Relaxed structures: R-3m Y2C(0001) on Fm-3m TaC(100)

7 cells of Y2C(0001) on 8 of TaC(100), with [10-10] along [011]; the film is strained by +0.8% and −0.3% in the plane and +0.0% along its normal. The learned potential PET-MAD placed the film on the substrate, for up to three pairs of terminations. DFT then relaxed up to 6 Å on each side of the interface, with the rest of the substrate held and the rest of the film rigid, and the same atoms of each slab alone.

The interface (62 C, 48 Ta and 28 Y atoms), relaxed in r2SCAN+rVV10:
138
Lattice="-6.3008 0 0 -3.1504 -12.6015 0 0 0 35.84" pbc="T T F"
C -9.447 -12.599 6.661
C -6.297 -12.599 6.661
C -6.297 -9.448 6.661
C -3.147 -9.448 6.661
C -6.297 -6.298 6.661
C -3.147 -6.298 6.661
C -6.297 -3.148 6.661
C -3.147 -3.148 6.661
Ta -7.872 -11.022 6.883
Ta -4.721 -11.022 6.883
Ta -7.872 -7.872 6.883
Ta -4.721 -7.872 6.883
Ta -4.721 -4.722 6.883
Ta -1.571 -4.722 6.883
Ta -4.721 -1.571 6.883
Ta -1.571 -1.571 6.883
C -7.875 -11.026 8.941
C -4.725 -11.026 8.941
C -7.875 -7.875 8.941
C -4.725 -7.875 8.941
C -4.725 -4.725 8.941
C -1.575 -4.725 8.941
C -4.725 -1.575 8.941
C -1.574 -1.575 8.941
Ta -6.3 -9.451 9.02
Ta -3.15 -9.451 9.02
Ta -6.3 -6.301 9.02
Ta -3.15 -6.301 9.02
Ta -6.3 -3.151 9.02
Ta -3.15 -3.151 9.02
Ta -3.15 0 9.02
Ta 0 0 9.02
Ta -7.876 -11.026 11.192
Ta -4.726 -11.026 11.192
C -6.301 -9.451 11.192
C -3.15 -9.451 11.192
Ta -7.876 -7.876 11.192
Ta -4.726 -7.876 11.192
C -6.301 -6.301 11.192
C -3.15 -6.301 11.192
Ta -4.726 -4.726 11.192
Ta -1.575 -4.726 11.192
C -6.301 -3.15 11.192
C -3.15 -3.15 11.192
Ta -4.726 -1.575 11.192
Ta -1.575 -1.575 11.192
C -3.15 0 11.192
C 0 0 11.192
C -7.878 -11.027 13.393
C -4.725 -11.026 13.411
Ta -6.302 -9.452 13.438
Ta -3.151 -9.451 13.437
C -7.878 -7.876 13.393
C -4.726 -7.877 13.407
Ta -6.302 -6.305 13.434
Ta -3.15 -6.298 13.435
C -4.726 -4.727 13.399
C -1.576 -4.726 13.399
Ta -6.302 -3.153 13.434
Ta -3.151 -3.148 13.435
C -4.727 -1.576 13.393
C -1.575 -1.575 13.407
Ta -6.3 0 13.437
Ta -3.152 0 13.438
Ta -7.867 -11.027 15.613
Ta -4.733 -11.026 15.626
C -6.306 -9.451 15.647
C -3.147 -9.453 15.645
Ta -7.87 -7.876 15.611
Ta -4.733 -7.879 15.621
C -6.303 -6.298 15.643
C -3.15 -6.304 15.643
Ta -4.727 -4.727 15.614
Ta -1.576 -4.725 15.614
C -3.153 -3.154 15.644
C -6.301 -3.148 15.642
Ta -4.72 -1.576 15.611
Ta -1.582 -1.573 15.622
C -6.298 0.001 15.645
C -3.155 -0.001 15.647
Ta -3.144 -9.453 17.721
Ta -6.313 -9.447 17.732
Ta -6.306 -6.292 17.723
Ta -3.149 -6.306 17.718
Ta -3.155 -3.161 17.723
Ta -6.299 -3.146 17.718
Ta -6.295 0.001 17.721
Ta -3.162 -0.006 17.732
C -7.881 -11.027 17.923
C -7.88 -7.867 17.933
C -4.73 -1.584 17.931
C -4.725 -4.736 17.98
C -1.575 -4.716 17.983
C -4.724 -11.027 18.118
C -4.723 -7.88 18.07
C -1.573 -1.572 18.074
Y -7.854 -11.02 20.459
Y -4.735 -9.186 20.506
Y -7.865 -7.484 20.461
Y -4.729 -5.543 20.478
Y -1.58 -3.891 20.481
Y -4.713 -1.954 20.46
Y -1.584 -0.246 20.507
C -2.642 -9.224 21.844
C -2.636 -5.632 21.844
C -5.787 -3.801 21.842
C -5.794 -0.209 21.843
C -5.764 -11.018 21.879
C -5.771 -7.408 21.866
C -2.621 -2.027 21.867
Y -3.668 -11.018 23.167
Y -6.818 -9.222 23.165
Y -3.67 -7.408 23.163
Y -6.82 -5.628 23.159
Y -3.671 -3.808 23.16
Y -0.518 -2.027 23.163
Y -3.667 -0.213 23.166
Y -5.765 -11.036 26.543
Y -2.615 -9.236 26.543
Y -5.765 -7.435 26.543
Y -2.615 -5.635 26.543
Y -5.765 -3.835 26.543
Y -2.615 -2.035 26.543
Y -5.765 -0.234 26.543
C -3.67 -11.036 27.928
C -6.82 -9.235 27.928
C -3.67 -7.435 27.928
C -6.82 -5.635 27.928
C -3.67 -3.835 27.928
C -0.519 -2.034 27.928
C -3.67 -0.234 27.928
Y -7.868 -11.037 29.215
Y -4.718 -9.237 29.215
Y -7.868 -7.437 29.215
Y -4.718 -5.636 29.215
Y -1.568 -3.836 29.215
Y -4.718 -2.036 29.215
Y -1.568 -0.236 29.215

The strained slab of R-3m Y2C(0001) alone (14 C and 28 Y atoms), relaxed in r2SCAN+rVV10:
42
Lattice="-6.3008 0 0 -3.1504 -12.6015 0 0 0 22.4" pbc="T T F"
Y -7.912 -11.023 6.915
Y -4.761 -9.223 6.915
Y -7.912 -7.423 6.915
Y -4.761 -5.622 6.915
Y -1.611 -3.822 6.915
Y -4.761 -2.022 6.915
Y -1.611 -0.222 6.915
C -5.812 -11.022 8.122
C -2.661 -9.222 8.122
C -5.812 -7.422 8.122
C -2.661 -5.621 8.122
C -5.812 -3.821 8.122
C -2.661 -2.021 8.122
C -5.812 -0.221 8.122
Y -3.711 -11.023 9.58
Y -6.861 -9.223 9.58
Y -3.711 -7.423 9.58
Y -6.861 -5.622 9.58
Y -3.711 -3.822 9.58
Y -0.56 -2.022 9.58
Y -3.711 -0.222 9.58
Y -5.788 -11.036 12.886
Y -2.637 -9.236 12.886
Y -5.788 -7.436 12.886
Y -2.637 -5.636 12.886
Y -5.788 -3.835 12.886
Y -2.637 -2.035 12.886
Y -5.788 -0.235 12.886
C -3.692 -11.036 14.272
C -6.842 -9.236 14.272
C -3.692 -7.435 14.272
C -6.842 -5.635 14.272
C -3.692 -3.835 14.272
C -0.542 -2.035 14.272
C -3.692 -0.235 14.272
Y -7.891 -11.037 15.559
Y -4.74 -9.237 15.559
Y -7.891 -7.437 15.559
Y -4.74 -5.637 15.559
Y -1.59 -3.837 15.559
Y -4.74 -2.036 15.559
Y -1.59 -0.236 15.559
